Relaxed structures from a DFT study of the (312) twin boundary in MnP-type NiSi

They can include metastable forms and reference structures, such as a clean host or a free molecule. Learned potentials proposed many of the starting structures, and made any amorphous part.

One form of the boundary (78 Ni and 78 Si atoms), relaxed in r2SCAN:
156
Lattice="8.2657 0 0 1.0452 8.641 0 0 0 26.2638" pbc="T T T"
Ni 2.954 7.262 0.119
Ni 7.118 7.258 0.171
Si 0.935 6.095 0.48
Si 7.524 3.187 0.633
Si 5.009 7.983 0.718
Si 3.348 5.111 0.838
Ni 5.395 3.934 1.14
Ni 1.321 3.934 1.19
Ni 0.601 1.358 1.394
Ni 4.759 1.364 1.474
Si 6.842 0.185 1.769
Si 2.655 2.123 2.009
Si 6.166 5.955 1.954
Si 1.995 7.832 2.152
Ni 8.255 6.648 2.498
Ni 4.045 6.701 2.501
Ni 7.4 4.15 2.837
Ni 3.356 4.164 2.899
Si 3.871 0.061 3.218
Si 5.375 2.971 3.195
Si 7.905 1.94 3.371
Si 1.216 4.84 3.421
Ni 1.772 0.765 3.717
Ni 5.938 0.801 3.763
Ni 6.025 6.829 4.101
Ni 1.914 6.893 4.254
Si 2.519 2.763 4.543
Si 3.968 5.788 4.631
Si 8.021 7.596 4.638
Si 6.508 4.685 5.025
Ni 8.529 3.372 5.054
Ni 4.023 1.012 5.325
Ni 4.493 3.604 5.298
Ni 8.132 0.81 5.369
Si 6.139 2.073 5.757
Si 3.118 8.554 5.825
Si 0.741 5.414 5.924
Ni 2.2 3.79 6.546
Ni 6.985 6.472 6.525
Ni 2.732 6.436 6.612
Si 1.069 1.944 7.017
Si 4.891 5.555 7.013
Si 8.889 7.778 6.991
Si 5.187 0.054 7.142
Ni 3.13 1.177 7.58
Ni 7.243 1.289 7.634
Ni 4.104 3.701 8.037
Ni 8.275 3.746 7.986
Si 3.597 7.777 8.336
Si 2.012 4.953 8.42
Si 6.162 3.056 8.567
Si 7.811 5.905 8.604
Ni 5.715 7.054 8.821
Ni 1.536 7.12 8.994
Ni 1.214 1.006 9.251
Ni 5.284 1.015 9.262
Si 3.253 2.164 9.615
Si 4.952 5.044 9.691
Si 7.41 0.283 9.799
Si 0.886 3.162 9.995
Ni 7.08 4.344 10.274
Ni 2.907 4.32 10.397
Ni 3.654 6.868 10.552
Ni 7.727 6.891 10.637
Si 5.669 8.047 10.876
Si 6.269 2.305 11.039
Si 2.193 0.398 11.249
Si 1.591 6.153 11.177
Ni 4.215 1.555 11.641
Ni 8.388 1.564 11.574
Ni 5.029 4.129 11.943
Ni 0.848 4.144 12.023
Si 7.04 5.309 12.311
Si 8.66 8.193 12.35
Si 2.974 3.4 12.556
Si 4.585 6.287 12.579
Ni 2.527 7.466 12.879
Ni 6.589 7.48 12.93
Ni 2.193 1.383 13.303
Ni 6.357 1.379 13.25
Si 8.376 2.546 13.612
Si 4.302 0.658 13.85
Si 1.787 5.454 13.765
Si 5.963 3.53 13.97
Ni 3.916 4.707 14.271
Ni 7.989 4.707 14.322
Ni 8.71 7.284 14.526
Ni 4.552 7.277 14.606
Si 2.468 8.456 14.901
Si 3.144 2.686 15.086
Si 6.656 6.518 15.14
Si 7.316 0.809 15.284
Ni 5.266 1.94 15.633
Ni 1.056 1.993 15.629
Ni 1.911 4.491 15.969
Ni 5.955 4.477 16.03
Si 3.936 5.67 16.327
Si 5.44 8.58 16.35
Si 1.406 6.701 16.502
Si 8.095 3.801 16.553
Ni 7.539 7.876 16.849
Ni 3.373 7.84 16.895
Ni 3.286 1.812 17.233
Ni 7.397 1.748 17.386
Si 6.792 5.878 17.675
Si 1.29 1.045 17.77
Si 5.343 2.853 17.763
Si 2.803 3.956 18.157
Ni 0.782 5.269 18.186
Ni 4.818 5.037 18.43
Ni 5.288 7.629 18.457
Ni 1.179 7.831 18.501
Si 3.172 6.568 18.889
Si 6.192 0.087 18.957
Si 8.57 3.227 19.056
Ni 2.326 2.169 19.657
Ni 6.579 2.205 19.744
Ni 7.111 4.851 19.678
Si 0.422 0.863 20.123
Si 4.42 3.086 20.145
Si 8.242 6.697 20.149
Si 4.124 8.587 20.274
Ni 6.181 7.464 20.712
Ni 2.068 7.352 20.766
Ni 1.036 4.895 21.118
Ni 5.207 4.94 21.169
Si 5.714 0.864 21.468
Si 7.299 3.688 21.552
Si 1.5 2.736 21.736
Si 3.149 5.585 21.699
Ni 3.596 1.587 21.953
Ni 7.775 1.521 22.126
Ni 4.027 7.626 22.394
Ni 8.097 7.635 22.383
Si 6.058 6.477 22.747
Si 4.359 3.597 22.822
Si 1.901 8.358 22.93
Si 8.425 5.479 23.127
Ni 2.231 4.297 23.406
Ni 6.404 4.321 23.529
Ni 5.657 1.773 23.684
Ni 1.584 1.75 23.769
Si 3.642 0.594 24.008
Si 3.042 6.336 24.17
Si 7.72 2.488 24.309
Si 7.117 8.243 24.381
Ni 0.923 7.077 24.706
Ni 5.096 7.086 24.773
Ni 4.282 4.512 25.075
Ni 8.463 4.497 25.155
Si 2.271 3.333 25.443
Si 0.651 0.448 25.482
Si 4.726 2.354 25.711
Si 6.337 5.241 25.688
Ni 6.784 1.175 26.011
Ni 2.722 1.161 26.062

One form of the boundary (78 Ni and 78 Si atoms), relaxed in r2SCAN:
156
Lattice="8.2657 0 0 1.0452 8.641 0 0 0 26.1761" pbc="T T T"
Ni 2.988 7.275 0.156
Ni 7.153 7.26 0.207
Si 0.968 6.105 0.508
Si 7.564 3.216 0.647
Si 5.041 8.002 0.759
Si 3.382 5.125 0.894
Ni 5.424 3.957 1.156
Ni 1.359 3.959 1.251
Ni 0.627 1.377 1.427
Ni 4.785 1.386 1.514
Si 6.859 0.191 1.797
Si 6.188 5.969 1.989
Si 2.688 2.167 2.062
Si 2.018 7.845 2.168
Ni 8.284 6.646 2.533
Ni 4.071 6.729 2.534
Ni 7.455 4.154 2.84
Ni 3.384 4.198 2.985
Si 5.422 2.982 3.202
Si 3.886 0.099 3.263
Si 7.908 1.954 3.387
Si 1.239 4.823 3.533
Ni 1.772 0.814 3.698
Ni 5.961 0.799 3.793
Ni 6.048 6.868 4.135
Ni 1.942 6.894 4.243
Si 2.545 2.798 4.689
Si 3.997 5.883 4.704
Si 8.064 7.58 4.66
Si 6.601 4.663 4.99
Ni 8.604 3.318 5.148
Ni 4.557 3.651 5.284
Ni 8.143 0.813 5.37
Ni 4.046 1.116 5.373
Si 6.203 2.117 5.742
Si 3.03 8.618 5.771
Si 0.731 5.289 6.103
Ni 7.042 6.444 6.513
Ni 4.781 7.473 6.467
Ni 2.585 6.444 6.661
Si 1.176 2.074 7.005
Si 5 5.32 6.962
Si 8.891 7.796 7.021
Si 5.335 0.167 7.204
Ni 3.137 1.118 7.609
Ni 7.292 1.317 7.644
Ni 8.224 3.73 7.944
Ni 3.999 3.665 8.009
Si 1.976 4.846 8.237
Si 3.54 7.759 8.43
Si 6.108 3.03 8.572
Si 7.772 5.882 8.611
Ni 5.696 7.047 8.86
Ni 1.51 7.054 9.012
Ni 1.195 0.988 9.244
Ni 5.275 0.998 9.31
Si 3.225 2.131 9.62
Si 4.909 5.037 9.667
Si 7.407 0.263 9.806
Si 0.835 3.154 9.949
Ni 2.855 4.303 10.323
Ni 7.03 4.326 10.274
Ni 3.63 6.832 10.57
Ni 7.706 6.877 10.63
Si 5.638 8.024 10.899
Si 6.243 2.292 11.046
Si 1.561 6.12 11.173
Si 2.161 0.377 11.251
Ni 4.183 1.541 11.644
Ni 8.366 1.552 11.565
Ni 4.998 4.118 11.929
Ni 0.814 4.114 11.991
Si 7.016 5.287 12.315
Si 8.634 8.18 12.347
Si 2.94 3.392 12.514
Si 4.565 6.269 12.588
Ni 2.496 7.444 12.873
Ni 6.568 7.454 12.938
Ni 6.323 1.366 13.244
Ni 2.158 1.381 13.295
Si 8.343 2.536 13.596
Si 1.747 5.425 13.735
Si 4.27 0.64 13.847
Si 5.929 3.516 13.982
Ni 3.887 4.684 14.244
Ni 7.952 4.682 14.339
Ni 8.684 7.264 14.515
Ni 4.526 7.255 14.602
Si 2.452 8.45 14.885
Si 3.123 2.672 15.077
Si 6.623 6.474 15.15
Si 7.293 0.796 15.256
Ni 5.24 1.912 15.622
Ni 1.027 1.995 15.621
Ni 1.856 4.487 15.928
Ni 5.927 4.443 16.073
Si 3.889 5.659 16.29
Si 5.425 8.542 16.351
Si 1.403 6.687 16.475
Si 8.072 3.818 16.621
Ni 7.539 7.827 16.786
Ni 3.35 7.842 16.881
Ni 3.263 1.773 17.223
Ni 7.369 1.747 17.331
Si 1.247 1.061 17.748
Si 5.314 2.758 17.792
Si 6.766 5.843 17.777
Si 2.71 3.978 18.079
Ni 0.707 5.323 18.236
Ni 4.754 4.99 18.372
Ni 5.265 7.525 18.461
Ni 1.168 7.828 18.458
Si 3.108 6.524 18.83
Si 6.281 0.023 18.859
Si 8.58 3.352 19.191
Ni 4.529 1.168 19.556
Ni 2.269 2.197 19.601
Ni 6.726 2.197 19.749
Si 0.42 0.845 20.109
Si 4.311 3.321 20.05
Si 8.135 6.567 20.093
Si 3.976 8.474 20.292
Ni 2.019 7.324 20.733
Ni 6.174 7.523 20.698
Ni 1.087 4.911 21.032
Ni 5.312 4.976 21.098
Si 7.335 3.795 21.326
Si 5.771 0.882 21.518
Si 1.539 2.759 21.699
Si 3.203 5.611 21.66
Ni 3.615 1.594 21.948
Ni 7.8 1.587 22.1
Ni 8.116 7.653 22.332
Ni 4.036 7.643 22.398
Si 6.086 6.51 22.708
Si 4.402 3.604 22.755
Si 1.904 8.378 22.894
Si 8.476 5.487 23.037
Ni 2.281 4.315 23.362
Ni 6.456 4.338 23.411
Ni 1.605 1.764 23.718
Ni 5.681 1.809 23.658
Si 3.673 0.617 23.987
Si 3.068 6.349 24.134
Si 7.75 2.521 24.261
Si 7.15 8.264 24.339
Ni 0.945 7.089 24.653
Ni 5.128 7.1 24.732
Ni 4.313 4.523 25.018
Ni 8.497 4.527 25.079
Si 0.677 0.461 25.436
Si 2.295 3.354 25.403
Si 6.371 5.249 25.602
Si 4.746 2.372 25.676
Ni 2.743 1.187 26.026
Ni 6.815 1.197 25.962

One form of the boundary (72 Ni and 72 Si atoms), relaxed in r2SCAN:
144
Lattice="8.2657 0 0 1.0452 8.641 0 0 0 24.257" pbc="T T T"
Si 8.669 7.438 0.127
Si 6.94 4.551 0.342
Si 3.441 0.692 0.385
Si 2.777 6.451 0.568
Ni 0.756 5.268 0.867
Ni 4.813 5.296 0.884
Ni 4.179 2.745 1.149
Ni 8.305 2.723 1.054
Si 6.346 1.512 1.277
Si 5.64 7.335 1.573
Si 2.071 3.458 1.697
Si 0.446 0.514 1.769
Ni 7.731 8.036 2.151
Ni 3.581 8.054 2.19
Ni 6.751 5.531 2.521
Ni 2.7 5.462 2.635
Si 3.282 1.49 2.911
Ni 5.445 2.139 3.139
Si 7.37 3.398 3.144
Si 4.778 4.369 3.074
Si 8.79 6.184 3.061
Ni 1.115 2.034 3.348
Ni 1.612 8.064 3.839
Ni 5.781 8.086 3.814
Si 6.838 0.475 4.174
Si 1.457 4.106 4.234
Si 3.742 7.173 4.343
Si 4.617 1.417 4.987
Ni 7.625 5.037 5.012
Ni 3.38 5.052 5.096
Ni 2.658 2.479 5.174
Ni 6.713 2.52 5.161
Si 1.243 6.355 5.501
Si 1.617 0.575 5.569
Si 5.472 4.378 5.782
Si 6.874 7.263 5.752
Ni 4.772 8.4 6.212
Ni 8.871 8.512 6.207
Ni 0.542 2.344 6.689
Ni 4.588 2.45 6.877
Si 4.111 6.358 6.931
Si 2.52 3.621 7.039
Si 8.326 4.533 7.181
Si 6.72 1.682 7.276
Ni 6.26 5.761 7.499
Ni 2.051 5.777 7.608
Ni 2.819 8.298 7.851
Ni 6.906 8.273 7.909
Si 3.809 0.772 8.291
Si 9.024 7.571 8.43
Si 5.559 3.771 8.46
Si 1.459 1.803 8.645
Ni 3.468 2.969 9.047
Ni 7.655 2.977 8.966
Ni 4.188 5.535 9.219
Ni 8.264 5.543 9.252
Si 6.199 6.702 9.563
Si 6.822 0.939 9.695
Si 2.115 4.794 9.789
Si 3.78 7.696 9.879
Ni 0.678 0.211 10.205
Ni 4.77 0.205 10.296
Ni 5.613 2.764 10.643
Ni 1.435 2.786 10.674
Si 7.616 3.966 10.985
Si 0.927 6.838 10.997
Si 3.555 2.082 11.228
Si 5.137 4.917 11.256
Ni 3.067 6.089 11.475
Ni 7.132 6.138 11.591
Ni 6.881 0.044 11.883
Ni 2.723 0.062 11.913
Si 0.642 1.203 12.256
Si 2.371 4.09 12.47
Si 5.869 7.949 12.514
Si 6.534 2.19 12.697
Ni 4.498 3.345 13.012
Ni 8.555 3.373 12.996
Ni 1.006 5.918 13.182
Ni 5.132 5.896 13.277
Si 2.965 7.129 13.405
Si 3.671 1.306 13.701
Si 7.24 5.183 13.825
Si 8.865 8.127 13.898
Ni 1.58 0.605 14.28
Ni 5.73 0.587 14.319
Ni 2.56 3.11 14.649
Ni 6.611 3.179 14.763
Si 6.029 7.151 15.04
Si 0.521 2.457 15.189
Si 4.533 4.272 15.203
Si 1.94 5.243 15.272
Ni 3.866 6.502 15.268
Ni 8.196 6.607 15.477
Ni 3.53 0.555 15.943
Ni 7.699 0.577 15.968
Si 2.473 8.166 16.302
Si 7.854 4.535 16.362
Si 5.569 1.468 16.471
Ni 1.686 3.604 17.141
Si 4.694 7.224 17.115
Ni 5.931 3.589 17.225
Ni 2.598 6.121 17.29
Ni 6.653 6.163 17.303
Si 8.068 2.286 17.63
Si 7.694 8.066 17.698
Si 2.436 1.378 17.881
Si 3.839 4.263 17.911
Ni 0.44 0.129 18.336
Ni 4.539 0.241 18.34
Ni 8.769 6.297 18.818
Ni 4.723 6.191 19.006
Si 5.2 2.283 19.059
Si 6.791 5.02 19.168
Si 0.985 4.108 19.31
Si 2.591 6.959 19.405
Ni 3.051 2.88 19.627
Ni 7.26 2.864 19.737
Ni 6.492 0.343 19.979
Ni 2.405 0.368 20.037
Si 5.502 7.869 20.419
Si 0.287 1.07 20.558
Si 3.752 4.87 20.588
Si 7.852 6.838 20.774
Ni 1.656 5.664 21.094
Ni 5.843 5.672 21.175
Ni 5.123 3.106 21.347
Ni 1.047 3.098 21.381
Si 3.112 1.939 21.691
Si 2.489 7.702 21.823
Si 7.196 3.847 21.918
Si 5.531 0.945 22.007
Ni 8.633 8.43 22.333
Ni 4.541 8.436 22.425
Ni 3.698 5.877 22.771
Ni 7.876 5.855 22.803
Si 8.384 1.803 23.125
Si 1.695 4.675 23.113
Si 4.174 3.724 23.385
Si 5.756 6.559 23.357
Ni 6.244 2.552 23.604
Ni 2.179 2.503 23.72
Ni 2.43 8.597 24.012
Ni 6.588 8.579 24.042

The cleaved cell (78 Ni and 78 Si atoms), relaxed in r2SCAN:
156
Lattice="8.2657 0 0 1.0452 8.641 0 0 0 39.1761" pbc="T T F"
Si 8.745 5.377 6.767
Ni 4.654 7.65 6.984
Ni 6.872 6.493 7.195
Ni 2.473 6.348 7.282
Si 4.774 5.543 7.504
Si 8.903 7.744 7.452
Si 5.416 0.126 7.633
Si 1.303 1.997 7.779
Ni 3.337 1.152 8.195
Ni 7.432 1.184 8.19
Ni 8.174 3.706 8.419
Ni 4.001 3.737 8.556
Si 1.939 4.703 8.692
Si 3.441 7.808 8.806
Si 6.089 2.991 8.878
Si 7.682 5.878 9.14
Ni 5.622 7.113 9.39
Ni 1.467 6.97 9.57
Ni 5.348 0.99 9.798
Ni 1.237 0.906 9.866
Si 3.261 2.16 10.147
Si 4.915 5.077 10.143
Si 7.426 0.212 10.32
Si 0.823 3.11 10.431
Ni 7.019 4.289 10.748
Ni 2.83 4.344 10.819
Ni 3.623 6.898 11.061
Ni 7.719 6.85 11.174
Si 5.653 8.046 11.415
Si 6.265 2.278 11.506
Si 1.577 6.116 11.715
Si 2.215 0.4 11.823
Ni 8.375 1.544 12.092
Ni 4.222 1.566 12.163
Ni 5.01 4.123 12.404
Ni 0.821 4.094 12.499
Si 7.021 5.257 12.804
Si 8.646 8.175 12.868
Si 2.957 3.407 13.005
Si 4.569 6.278 13.073
Ni 2.513 7.443 13.397
Ni 6.586 7.436 13.447
Ni 6.344 1.37 13.742
Ni 2.17 1.401 13.837
Si 8.347 2.538 14.115
Si 1.749 5.42 14.246
Si 4.295 0.643 14.351
Si 5.927 3.521 14.476
Ni 3.894 4.695 14.751
Ni 7.955 4.683 14.85
Ni 8.696 7.263 15.035
Ni 4.537 7.259 15.109
Si 2.459 8.455 15.404
Si 3.14 2.684 15.589
Si 6.632 6.479 15.657
Si 7.3 0.8 15.767
Ni 5.253 1.922 16.136
Ni 1.039 2.003 16.139
Ni 1.866 4.493 16.446
Ni 5.934 4.449 16.578
Si 3.899 5.667 16.797
Si 5.439 8.549 16.855
Si 1.418 6.693 16.99
Si 8.077 3.822 17.129
Ni 7.549 7.83 17.299
Ni 3.365 7.849 17.393
Ni 3.279 1.779 17.738
Ni 7.384 1.748 17.844
Si 1.262 1.066 18.262
Si 5.329 2.763 18.304
Si 6.776 5.848 18.283
Si 2.724 3.982 18.59
Ni 0.716 5.329 18.744
Ni 4.766 4.997 18.88
Ni 5.281 7.533 18.969
Ni 1.183 7.833 18.972
Si 3.13 6.538 19.345
Si 6.294 0.029 19.369
Si 8.592 3.363 19.707
Ni 4.543 1.177 20.065
Ni 2.283 2.205 20.114
Ni 6.741 2.204 20.261
Si 0.432 0.853 20.619
Si 4.323 3.331 20.561
Si 8.15 6.574 20.608
Si 3.994 8.479 20.805
Ni 2.033 7.334 21.246
Ni 6.188 7.53 21.206
Ni 1.104 4.92 21.543
Ni 5.323 4.985 21.608
Si 7.348 3.81 21.834
Si 5.776 0.891 22.029
Si 1.545 2.764 22.208
Si 3.216 5.622 22.179
Ni 3.621 1.604 22.463
Ni 7.807 1.597 22.605
Ni 8.127 7.669 22.846
Ni 4.043 7.656 22.914
Si 6.096 6.525 23.219
Si 4.411 3.612 23.268
Si 1.913 8.388 23.414
Si 8.486 5.501 23.545
Ni 2.29 4.318 23.869
Ni 6.465 4.349 23.914
Ni 1.604 1.775 24.227
Ni 5.686 1.816 24.166
Si 3.677 0.628 24.508
Si 3.08 6.351 24.651
Si 7.752 2.524 24.772
Si 7.159 8.272 24.86
Ni 0.956 7.095 25.166
Ni 5.14 7.105 25.246
Ni 4.324 4.518 25.521
Ni 8.518 4.532 25.579
Si 2.297 3.357 25.927
Si 0.686 0.472 25.961
Si 6.385 5.247 26.107
Si 4.746 2.355 26.193
Ni 6.821 1.198 26.489
Ni 2.752 1.185 26.556
Ni 2.995 7.282 26.842
Ni 7.155 7.261 26.901
Si 0.978 6.119 27.2
Si 7.598 3.227 27.312
Si 5.042 7.996 27.463
Si 3.392 5.114 27.567
Ni 5.46 3.93 27.816
Ni 1.368 4.001 27.959
Ni 0.606 1.404 28.118
Ni 4.769 1.374 28.228
Si 6.851 0.171 28.511
Si 6.207 5.946 28.685
Si 2.663 2.163 28.77
Si 2.039 7.877 28.881
Ni 8.309 6.639 29.201
Ni 4.078 6.693 29.185
Ni 7.476 4.136 29.476
Ni 3.366 4.165 29.602
Si 5.458 2.959 29.861
Si 3.819 0.061 30.001
Si 7.877 1.903 30.106
Ni 1.708 0.898 30.395
Si 1.251 4.911 30.403
Ni 5.916 0.736 30.493
Ni 6.067 6.838 30.81
Ni 1.995 7.058 30.987
Si 3.963 5.771 31.309
Si 8.068 7.47 31.448
Si 2.411 2.905 31.492
Si 6.545 4.72 31.581
Ni 8.414 3.332 31.717
Ni 4.551 3.578 31.787
Ni 8.073 0.698 32.012
Ni 3.874 1.195 31.966
Si 6.288 2.202 32.347
Si 3.089 8.544 32.409

The cleaved cell (78 Ni and 78 Si atoms), relaxed in r2SCAN:
156
Lattice="8.2657 0 0 1.0452 8.641 0 0 0 39.1761" pbc="T T F"
Si 8.729 5.399 6.748
Si 1.619 0.185 6.841
Ni 4.623 7.656 7.04
Ni 2.409 6.534 7.292
Ni 6.827 6.46 7.29
Si 4.692 5.51 7.548
Si 8.76 7.725 7.58
Si 5.427 0.109 7.7
Si 1.475 2.354 7.9
Ni 3.321 1.126 8.241
Ni 7.516 1.237 8.173
Ni 8.137 3.796 8.446
Ni 3.949 3.645 8.61
Si 1.98 4.796 8.69
Si 6.083 2.963 8.899
Si 3.551 7.733 9.029
Si 7.697 5.881 9.227
Ni 5.658 7.054 9.491
Ni 1.486 6.993 9.632
Ni 1.266 0.932 9.836
Ni 5.334 0.968 9.849
Si 3.26 2.135 10.236
Si 4.9 5.001 10.184
Si 7.442 0.25 10.336
Si 0.802 3.136 10.473
Ni 7.017 4.281 10.8
Ni 2.81 4.331 10.866
Ni 3.648 6.837 11.165
Ni 7.729 6.869 11.23
Si 5.666 8.034 11.502
Si 6.257 2.259 11.553
Si 2.205 0.385 11.843
Si 1.574 6.113 11.78
Ni 8.388 1.549 12.117
Ni 4.214 1.549 12.235
Ni 0.824 4.09 12.549
Ni 5.01 4.11 12.456
Si 7.026 5.257 12.854
Si 8.656 8.186 12.915
Si 2.957 3.401 13.063
Si 4.594 6.26 13.164
Ni 2.519 7.443 13.447
Ni 6.602 7.431 13.523
Ni 6.338 1.365 13.801
Ni 2.173 1.389 13.877
Si 8.346 2.527 14.155
Si 1.755 5.417 14.301
Si 4.291 0.635 14.417
Si 5.931 3.514 14.532
Ni 3.897 4.685 14.811
Ni 7.961 4.676 14.894
Ni 8.706 7.264 15.084
Ni 4.542 7.254 15.18
Si 2.467 8.452 15.459
Si 3.136 2.675 15.647
Si 6.644 6.472 15.721
Si 7.303 0.799 15.817
Ni 5.252 1.917 16.191
Ni 1.037 2.001 16.185
Ni 1.865 4.489 16.499
Ni 5.934 4.441 16.632
Si 3.899 5.656 16.859
Si 5.444 8.543 16.923
Si 1.42 6.69 17.043
Si 8.077 3.817 17.18
Ni 7.558 7.828 17.354
Ni 3.368 7.84 17.451
Ni 3.281 1.771 17.796
Ni 7.384 1.744 17.896
Si 1.262 1.061 18.312
Si 6.778 5.844 18.333
Si 5.331 2.759 18.359
Si 2.724 3.976 18.649
Ni 0.717 5.323 18.797
Ni 4.769 4.991 18.94
Ni 5.281 7.525 19.031
Ni 1.185 7.826 19.027
Si 6.295 0.025 19.424
Si 3.128 6.527 19.405
Si 8.594 3.358 19.761
Ni 4.543 1.17 20.124
Ni 2.282 2.197 20.171
Ni 6.74 2.201 20.316
Si 4.321 3.325 20.619
Si 0.433 0.847 20.673
Si 8.149 6.568 20.656
Si 3.993 8.475 20.865
Ni 2.033 7.327 21.302
Ni 6.19 7.523 21.266
Ni 1.101 4.916 21.6
Ni 5.323 4.977 21.67
Si 7.349 3.801 21.893
Si 5.776 0.884 22.088
Si 3.214 5.612 22.234
Si 1.548 2.76 22.265
Ni 3.623 1.595 22.524
Ni 7.809 1.589 22.661
Ni 8.13 7.656 22.899
Ni 4.047 7.645 22.97
Si 4.41 3.604 23.329
Si 6.097 6.514 23.278
Si 1.917 8.38 23.466
Si 8.485 5.488 23.603
Ni 2.29 4.31 23.932
Ni 6.465 4.337 23.974
Ni 5.682 1.809 24.226
Ni 1.606 1.766 24.283
Si 3.674 0.62 24.571
Si 3.088 6.342 24.708
Si 7.752 2.514 24.828
Si 7.161 8.264 24.907
Ni 0.958 7.086 25.213
Ni 5.146 7.101 25.307
Ni 4.325 4.509 25.589
Ni 8.517 4.524 25.642
Si 0.686 0.465 26.013
Si 2.296 3.346 25.983
Si 6.384 5.239 26.164
Si 4.743 2.346 26.262
Ni 6.815 1.189 26.535
Ni 2.748 1.181 26.624
Ni 3.004 7.281 26.891
Ni 7.163 7.251 26.944
Si 0.992 6.113 27.248
Si 7.59 3.21 27.366
Si 5.056 7.998 27.522
Si 3.386 5.113 27.636
Ni 5.446 3.928 27.881
Ni 1.364 3.977 28.011
Ni 0.621 1.387 28.174
Ni 4.753 1.377 28.303
Si 6.856 0.17 28.554
Si 6.214 5.948 28.728
Si 2.65 2.145 28.887
Si 2.059 7.87 28.931
Ni 8.307 6.645 29.226
Ni 4.112 6.701 29.24
Ni 7.448 4.122 29.518
Ni 3.291 4.188 29.694
Si 5.426 2.95 29.932
Si 3.84 0.047 30.108
Si 7.924 1.902 30.147
Si 1.183 4.843 30.441
Ni 5.958 0.717 30.546
Ni 1.76 0.829 30.528
Ni 2.094 6.846 30.894
Ni 6.178 6.871 30.856
Si 4.099 5.799 31.369
Si 8.274 7.522 31.442
Si 2.333 2.799 31.587
Si 6.512 4.756 31.636
Ni 8.335 3.351 31.79
Ni 4.487 3.63 31.83
Ni 4.02 1.306 31.966
Ni 7.983 0.885 32.095
Si 6.19 2.256 32.428
